Relaxed structures: amorphous B53Al31Si16 oxide

A learned potential made each cell by melting and quenching, and DFT then relaxed it at 0 K.

A cell of the glass, with its volume free (Al12B20O60Si6), relaxed in r2SCAN+rVV10:
98
Lattice="10.935 0 0 0 10.935 0 0 0 10.935" pbc="T T T"
O 0.091 5.869 0.068
B 8.128 5.392 0.343
Al 0.779 4.25 0.39
O 2.482 4.435 0.388
O 4.153 9.319 0.529
O 7.052 4.521 0.583
Al 0.398 7.515 0.634
O 6.474 7.881 0.754
O 1.823 8.3 1.086
O 4.673 4.123 1.186
B 3.344 4.395 1.409
O 8.559 5.763 1.601
Si 3.183 8.927 1.729
O 0.208 3.46 1.797
B 7.089 8.014 1.822
O 8.65 2.922 2.214
O 10.672 7.404 2.312
O 10.393 0.98 2.455
Al 7.715 4.298 2.508
O 2.75 10.283 2.537
Si 10.134 2.587 2.706
O 2.94 4.678 2.694
O 3.906 7.917 2.788
O 7.828 8.028 2.852
Al 9.126 6.778 2.954
B 0.244 0.192 3.195
O 10.843 9.795 3.306
O 6.386 3.929 3.516
Si 0.29 8.292 3.633
B 2.529 10.928 3.704
O 1.349 0.651 3.882
B 3.498 4.566 3.941
O 8.523 5.412 3.908
O 5.92 1.436 4.258
O 10.23 2.777 4.321
Al 3.307 7.333 4.298
O 1.656 7.937 4.32
O 4.009 3.348 4.377
Si 5.58 3.02 4.532
O 9.964 7.621 4.512
O 3.519 5.66 4.741
O 3.476 10.904 4.699
O 7.209 10.586 5.133
B 6.109 0.461 5.171
Si 7.934 5.463 5.42
O 6.385 5.796 5.499
B 9.165 7.793 5.656
O 4.249 7.905 5.807
B 3.786 0.515 5.897
Al 9.776 2.757 5.958
O 8.226 3.928 5.992
O 8.796 9.049 5.977
O 5.987 3.146 6.145
O 5.176 0.318 6.215
O 8.753 6.63 6.206
B 7.65 9.797 6.164
Al 5.414 6.709 6.575
O 3.088 1.219 6.795
B 7.132 3.382 6.81
O 9.157 1.268 6.91
O 0.924 0.257 6.969
B 3.492 8.39 6.95
O 10.737 3.536 7.109
O 6.993 9.773 7.348
B 1.871 1.105 7.417
O 2.525 7.487 7.367
B 2.842 6.179 7.645
O 3.819 9.51 7.56
O 6.485 7.421 7.667
Al 10.357 0.167 7.783
O 4.286 5.912 7.775
O 2.046 5.176 7.869
Al 5.33 10.357 7.991
O 7.47 3.15 8.07
Al 0.417 4.719 8.167
B 6.958 8.495 8.4
O 1.667 1.911 8.537
Al 8.546 1.877 8.563
O 10.455 6.096 8.63
O 10.053 9.685 8.667
O 5.246 0.836 8.953
O 10.282 1.514 9.088
B 0.483 2.318 9.078
O 8.161 8.294 9.093
B 4.721 5.781 9.178
O 5.919 9.131 9.236
B 9.417 8.691 9.304
O 5.283 4.592 9.495
O 7.553 0.963 9.594
B 6.228 1.336 9.716
O 0.409 3.573 9.685
B 10.013 6.282 9.902
O 4.503 6.795 10
O 8.699 5.699 10.138
O 10.101 7.876 10.296
Al 5.149 8.304 10.545
O 5.912 2.297 10.676
Si 5.656 3.838 10.885

A cell of the glass, with its volume free (Al12B20O60Si6), relaxed in r2SCAN+rVV10:
98
Lattice="10.5744 0 0 0 10.5744 0 0 0 10.5744" pbc="T T T"
B 6.84 1.467 0.015
O 8.507 5.164 0.059
Si 9.304 7.934 0.134
O 3.012 2.375 0.427
O 9.169 9.474 0.549
O 0.03 0.701 0.663
B 0.036 2.056 0.779
B 4.311 7.471 0.889
O 7.633 1.143 1.033
O 3.5 8.551 1
B 3.611 1.43 1.239
O 3.036 0.204 1.267
B 9.156 5.6 1.278
O 5.633 4.413 1.447
O 9.308 6.927 1.43
O 5.401 7.277 1.68
B 3.585 9.649 1.839
O 4.713 1.727 1.949
O 0.618 2.602 1.927
O 6.741 9.238 1.9
O 9.581 4.657 2.113
Al 7.679 0.017 2.365
B 6.231 8.122 2.415
B 6.177 4.53 2.647
Si 10.462 3.61 2.931
O 7.076 5.514 2.969
O 4.135 9.612 3.079
O 9.11 0.137 3.476
Al 5.415 1.842 3.481
O 10.197 8.638 3.505
O 5.865 3.608 3.628
B 10.271 9.978 3.643
O 6.96 1.048 3.682
O 6.658 7.712 3.676
B 0.691 7.78 3.734
O 1.953 8.178 3.777
O 0.843 0.066 3.949
O 0.333 6.455 3.889
O 9.583 2.795 4.032
B 7.025 6.444 3.988
O 0.907 4.203 4.083
B 1.15 5.549 4.509
Al 3.356 8.887 4.482
Al 8.427 1.55 4.657
B 1.76 0.555 4.79
O 4.745 2.011 5.103
O 1.753 1.846 5.194
O 7.318 6.09 5.272
O 2.847 10.439 5.34
Al 5.72 3.557 5.42
O 2.047 5.792 5.431
Al 0.221 2.74 5.479
O 4.118 7.796 5.545
O 7.441 2.844 5.619
O 4.553 4.775 5.84
Al 3.607 6.239 5.985
O 9.607 1.43 6.074
Al 3.626 1.303 6.278
B 7.49 7.017 6.31
O 8.659 7.666 6.398
O 10.175 9.459 6.757
O 0.597 3.659 6.904
B 9.797 8.188 6.96
O 3.14 2.808 7.227
O 6.437 7.15 7.176
Si 7.39 2.782 7.267
O 5.903 3.467 7.357
Al 10.171 0.446 7.508
O 4.628 0.575 7.514
Al 4.284 4.162 7.609
O 7.258 1.229 7.667
O 0.012 7.325 7.701
Si 1.573 2.81 7.845
O 3.648 5.839 7.843
O 1.124 1.266 7.883
B 5.929 8.215 7.879
O 6.591 9.399 7.927
O 8.493 3.582 8.091
Si 6.02 0.315 8.239
O 4.744 8.123 8.56
B 0.783 7.582 8.795
O 2.138 7.678 8.754
Si 3.604 7.057 8.951
O 9.506 0.168 9.119
O 1.901 3.524 9.283
O 4.253 3.76 9.475
O 6.483 5.514 9.506
Al 8.594 3.505 9.804
O 8.029 7.371 9.814
O 6.012 0.661 9.854
B 7.59 6.096 9.926
B 3.049 3.206 9.965
O 0.167 7.732 10.012
O 6.945 2.853 10.177
Al 5.718 4.185 10.362
B 9.773 10.551 10.408
O 9.973 2.851 10.481
O 3.971 6.547 10.464

A cell of the glass, with its volume free (Al12B20O60Si6), relaxed in r2SCAN+rVV10:
98
Lattice="10.747 0 0 0 10.747 0 0 0 10.747" pbc="T T T"
Al 7.078 2.563 0.181
O 2.095 6.703 0.175
Si 9.275 0.324 0.289
Si 4.29 1.143 0.444
O 4.918 7.888 0.396
O 5.867 1.45 0.544
O 8.863 5.259 0.626
O 8.223 9.968 0.782
B 5.201 7.084 1.397
O 9.998 1.116 1.499
O 7.949 3.259 1.508
B 8.278 4.559 1.648
O 6.477 6.811 1.829
O 3.606 1.105 1.922
Al 2.322 6.989 1.853
O 4.123 6.423 2.087
Al 7.739 9.8 2.449
O 2.363 8.574 2.584
B 9.502 1.271 2.776
O 7.971 5.226 2.822
O 1.672 5.712 2.768
B 6.822 5.933 2.859
O 8.186 0.795 2.968
B 4.148 1.404 3.182
O 0.104 8.598 3.212
O 5.345 2.067 3.251
B 1.369 9.135 3.291
O 6.226 10.229 3.271
O 8.511 8.584 3.356
O 3.785 4.157 3.613
Si 4.292 5.656 3.599
Al 6.702 1.255 3.827
O 10.236 1.617 3.823
B 1.07 5.072 3.78
O 5.901 5.672 3.833
B 9.7 8.942 3.918
B 5.092 9.789 3.938
B 2.755 3.332 3.983
O 4.166 0.025 4.108
O 1.502 3.768 4.132
O 1.517 10.284 4.096
O 3.061 1.98 4.163
O 5.034 8.551 4.418
O 0.084 5.567 4.538
O 3.659 6.665 4.672
Al 0.074 0.374 4.868
O 9.752 9.774 5.007
Al 2.713 0.411 5.155
B 4.532 7.571 5.246
O 6.911 1.676 5.479
O 1.179 1.012 6.093
Al 10.508 5.066 6.133
O 6.526 4.315 6.377
O 8.877 4.586 6.362
O 4.961 7.431 6.493
O 3.115 4.815 6.645
B 7.663 5.058 6.559
O 3.245 10.23 6.565
Si 6.462 2.659 6.65
O 1.681 8.093 6.766
O 10.481 6.745 6.945
O 7.511 6.362 7.129
O 4.957 2.614 7.219
O 0.831 4.162 7.168
B 2.13 4.284 7.414
B 0.97 7.175 7.462
Si 2.571 9.216 7.575
O 9.717 1.002 7.725
Al 4.377 4.181 7.693
Al 0.697 1.014 7.787
Al 5.935 7.01 7.803
O 7.509 2.448 7.886
Al 9.007 7.085 7.881
O 8.471 8.704 8.027
Si 8.304 1.171 8.413
B 7.346 9.314 8.404
O 1.253 10.054 8.375
O 7.256 10.671 8.443
O 2.824 3.772 8.625
O 5.302 5.478 8.594
O 1.375 6.68 8.66
O 3.465 8.531 8.693
O 6.171 8.566 8.735
O 1.525 1.858 9.013
B 2.585 2.576 9.375
O 9.401 6.421 9.413
B 6.272 5.054 9.565
B 0.568 9.643 9.554
Al 4.681 8.995 9.839
O 7.138 6.065 9.867
B 1.457 7.257 9.91
O 6.32 3.806 9.973
O 10.412 10.535 10.034
O 8.451 1.492 10.094
O 0.768 8.463 10.122
O 3.504 2.311 10.328
B 8.506 5.919 10.258
O 4.163 10.503 10.402

A cell of the glass, with its volume free (Al11B21O60Si6), relaxed in r2SCAN+rVV10:
98
Lattice="10.3363 0 0 0 10.3363 0 0 0 10.3363" pbc="T T T"
O 7.78 8.207 0
O 1.483 1.852 0.225
O 9.038 2.332 0.246
O 2.867 7.147 0.333
Si 7.828 1.354 0.518
B 8.531 6.964 0.492
Al 6.02 7.676 0.47
O 6.476 4.212 0.758
O 3.955 3.008 0.935
B 1.867 0.782 1.083
O 7.357 6.378 1.168
O 3.225 0.657 1.306
B 7.412 4.966 1.326
O 9.528 7.359 1.458
Si 3.453 7.332 1.839
O 1.008 10.276 1.753
O 5.011 7.691 1.884
O 7.712 0.876 2.033
O 8.448 4.45 1.999
Si 3.791 1.921 2.175
O 2.656 8.645 2.35
B 1.51 9.264 2.604
O 0.872 5.021 2.734
B 9.099 7.745 2.702
O 3.079 6.057 2.768
O 2.468 2.283 3.039
O 8.596 8.977 2.966
O 5.072 1.723 3.068
Al 9.556 5.113 3.093
Si 8.32 0.159 3.345
B 1.978 5.479 3.416
O 9.112 6.769 3.688
O 0.85 8.905 3.775
O 9.569 1.055 3.858
B 1.938 3.007 4.045
O 2.459 4.262 4.335
O 7.113 0.157 4.479
Al 6.003 1.642 4.527
O 7.108 2.979 4.587
O 8.908 4.626 4.726
O 1.604 6.368 4.694
O 0.925 2.477 4.786
B 0.09 1.392 4.862
Si 1.469 7.985 5.007
B 8.209 3.478 5.129
O 3.009 8.463 5.25
Al 8.372 6.309 5.335
O 5.363 8.407 5.332
O 6.716 5.88 5.376
B 4.181 7.802 5.385
O 4.096 6.345 5.693
O 8.267 8.061 5.784
Al 6.873 9.158 5.781
Al 2.556 5.16 5.905
O 0.137 0.605 5.994
O 5.07 1.307 5.95
O 8.893 2.85 6.165
O 0.619 8.153 6.338
Si 5.576 5.936 6.441
O 3.417 3.833 6.714
O 3.005 0.521 6.884
B 4.34 0.804 6.923
O 1.212 5.111 7.041
Al 9.429 8.009 7.125
B 0.22 0.79 7.317
B 8.51 2.269 7.311
O 5.559 4.551 7.309
O 9.011 6.241 7.329
O 7.158 9.896 7.282
B 4.4 3.869 7.588
O 5.593 7.075 7.601
O 7.331 2.23 7.879
B 0.822 4.252 7.946
O 9.65 1.629 7.992
B 2.399 10.264 7.964
O 1.077 0.178 8.17
O 4.924 0.51 8.214
Al 6.719 0.69 8.49
O 1.427 3.115 8.521
O 3.471 6.348 8.524
O 9.869 4.328 8.568
B 9.235 5.619 8.56
O 9.356 8.801 8.641
B 4.822 6.638 8.68
O 4.308 3.268 8.876
O 3.09 9.561 8.917
B 4.444 9.751 9.079
Al 0.031 2.463 9.52
B 8.429 9.113 9.524
O 8.034 0.107 9.741
B 2.863 6.111 9.794
O 9.023 6.151 9.76
O 5.41 6.385 9.833
O 5.354 9.156 9.814
Al 2.703 3.253 9.878
O 2.324 4.92 10.09
O 6.352 1.682 10.197
Al 5.441 3.195 10.291

A cell of the glass, with its volume free (Al12B20O60Si6), relaxed in r2SCAN+rVV10:
98
Lattice="10.6499 0 0 0 10.6499 0 0 0 10.6499" pbc="T T T"
Al 6.595 3.803 0.041
O 5.097 10.138 0.146
O 6.346 2.145 0.244
O 4.014 6.566 0.315
Al 9.599 5.476 0.614
Si 8.868 8.589 0.577
O 2.487 3.211 0.755
B 1.535 4.198 0.862
O 8.072 4.589 0.932
O 1.942 5.495 0.877
O 0.173 3.998 1.029
O 9.33 7.136 1.054
O 3.558 1.14 1.238
B 3.124 6.098 1.153
B 2.425 1.957 1.382
O 5.83 4.686 1.396
Al 4.212 10.178 1.687
O 8.424 9.58 1.823
O 9.177 1.501 1.897
B 7.044 4.909 1.898
O 1.327 1.603 2.044
O 3.436 8.696 2.033
Al 10.506 2.562 2.15
O 3.318 6.423 2.561
Si 8.783 0.201 2.724
B 3.96 7.737 2.77
O 5.459 10.365 2.857
O 5.679 2.077 3.062
O 7.392 5.285 3.15
B 6.14 0.8 3.163
O 10.523 8.293 3.251
O 10.279 5.904 3.361
O 10.329 3.507 3.575
O 7.461 0.609 3.732
B 2.505 6.016 3.72
O 4.905 7.718 3.745
O 2.359 4.704 3.866
B 10.103 7.175 3.937
O 9.898 10.528 3.861
B 10.075 4.724 4.04
B 10.643 9.411 4.061
B 6.609 5.203 4.279
Si 5.13 2.777 4.434
O 5.564 4.336 4.429
O 3.51 2.771 4.487
O 2.076 7.022 4.478
B 4.697 8.545 4.849
O 3.469 9.209 4.843
B 2.819 3.877 4.913
O 0.923 9.431 5.061
O 9.646 7.366 5.184
O 6.992 6.034 5.269
Si 2.143 8.434 5.325
O 8.304 2.788 5.361
O 9.616 4.737 5.377
Al 7.412 1.341 5.474
O 5.755 1.86 5.596
B 9.423 3.338 5.817
O 5.448 8.6 5.946
O 2.666 4.222 6.185
Al 9.427 6.229 6.45
O 10.322 2.847 6.649
B 6.853 5.907 6.635
O 7.785 0.249 6.726
O 2.332 7.914 6.837
O 5.611 5.533 7.114
O 0.177 6.074 7.449
O 7.95 6.129 7.369
Al 4.798 9.247 7.423
O 3.477 10.37 7.525
Al 2.594 3.892 7.855
B 7.342 0.086 7.971
O 1.983 2.104 7.956
B 1.583 7.951 8.008
O 0.559 8.868 8.106
Al 0.221 2.58 8.243
B 5.301 4.922 8.286
O 6.211 9.984 8.272
Si 2.862 0.802 8.53
O 10.284 0.66 8.604
O 3.862 5.016 8.58
B 0.179 5.379 8.612
O 1.052 4.223 8.68
O 4.827 8.03 8.807
O 7.932 0.641 9.084
B 9.097 1.332 9.064
O 6.142 4.399 9.146
O 2.06 7.274 9.071
O 4.04 1.662 9.2
O 9.381 2.619 9.279
Al 3.679 6.748 9.269
Si 0.372 9.973 9.265
O 1.845 -0.001 9.584
O 10.013 5.599 9.621
Al 6.022 9.016 9.79
O 7.537 8.472 10.314
O 10.108 9.425 10.471
Al 4.948 1.29 10.588

A cell of the glass, with its volume free (Al12B20O60Si6), relaxed in r2SCAN+rVV10:
98
Lattice="10.8245 0 0 0 10.8245 0 0 0 10.8245" pbc="T T T"
O 10.051 6.46 0.218
Al 3.675 8.543 0.215
O 7.098 10.155 0.173
O 1.818 5.362 0.369
O 5.511 8.372 0.522
Al 3.326 2.766 0.742
O 3.418 6.875 0.827
O 6.776 3.39 0.898
O 10.456 3.617 0.903
Si 8.391 9.496 0.911
O 3.385 10.017 1.006
O 4.259 1.409 1.167
O 4.245 4.272 1.154
B 2.189 6.378 1.215
Al 6.725 7.232 1.202
O 1.743 2.557 1.332
B 0.431 2.686 1.428
O 9.398 10.629 1.42
B 4.094 0.152 1.645
Si 5.771 4.301 1.788
O 7.908 8.331 1.893
O 6.249 5.814 1.964
O 10.632 1.688 2.319
O 1.462 6.815 2.266
B 9.727 0.668 2.371
O 4.717 10.599 2.833
O 5.735 3.552 3.209
O 6.989 0.336 3.325
B 0.944 6.072 3.306
O 9.297 0.588 3.72
B 5.718 10.728 3.7
O 1.654 4.99 3.768
O 10.543 6.342 3.809
O 3.444 3.49 3.94
B 2.991 4.771 3.96
B 4.793 3.213 4.148
B 7.942 0.792 4.185
O 3.855 5.818 4.168
Al 10.731 1.692 4.308
O 1.261 0.556 4.425
O 10.019 3.256 4.431
B 10.176 7.025 4.95
O 4.669 8.183 4.877
O 5.579 10.367 5.019
O 7.827 1.458 5.318
O 5.225 2.641 5.267
Si 4.666 6.618 5.316
O 0.282 7.917 5.43
B 9.389 3.734 5.496
O 8.022 4.128 5.501
O 8.987 6.809 5.524
O 6.144 6.103 5.58
B 5.071 9.257 5.615
B 0.974 0.268 5.715
Al 6.839 2.782 5.872
Al 7.733 5.832 6.117
O 0.009 1.241 6.18
O 1.347 10.041 6.48
O 9.996 3.826 6.74
O 3.842 6.48 6.705
Si 0.622 8.625 6.847
O 5.059 9.203 6.989
O 3.458 4.26 7.416
Al 0.097 2.421 7.492
O 6.472 2.918 7.582
B 3.431 5.591 7.613
O 1.652 7.647 7.616
O 10.161 8.801 7.756
O 6.315 0.624 7.854
B 5.689 1.847 7.908
O 7.941 5.546 7.871
O 1.72 2.36 8.022
Si 6.009 9.89 8.099
O 4.352 1.885 8.215
O 7.388 9.088 8.261
Si 3.154 2.961 8.361
Al 9.195 4.259 8.42
O 9.524 2.403 8.616
B 2.421 7.486 8.706
O 2.955 6.132 8.839
Al 8.999 9.445 8.781
O 10.716 4.73 9.057
O 9.295 0.199 9.341
Al 6.975 5.57 9.38
B 8.977 1.476 9.491
O 2.708 8.398 9.615
O 5.221 9.772 9.552
O 5.34 5.58 9.8
O 3.243 3.512 9.907
O 7.991 4.171 9.857
Al 3.714 5.304 10.433
O 8.159 1.904 10.521
O 7.703 6.798 10.523
O 9.185 8.642 10.493
B 5.986 9.478 10.636
B 7.658 3.153 10.728
Al 0.123 4.976 10.722
B 9.051 7.204 10.695
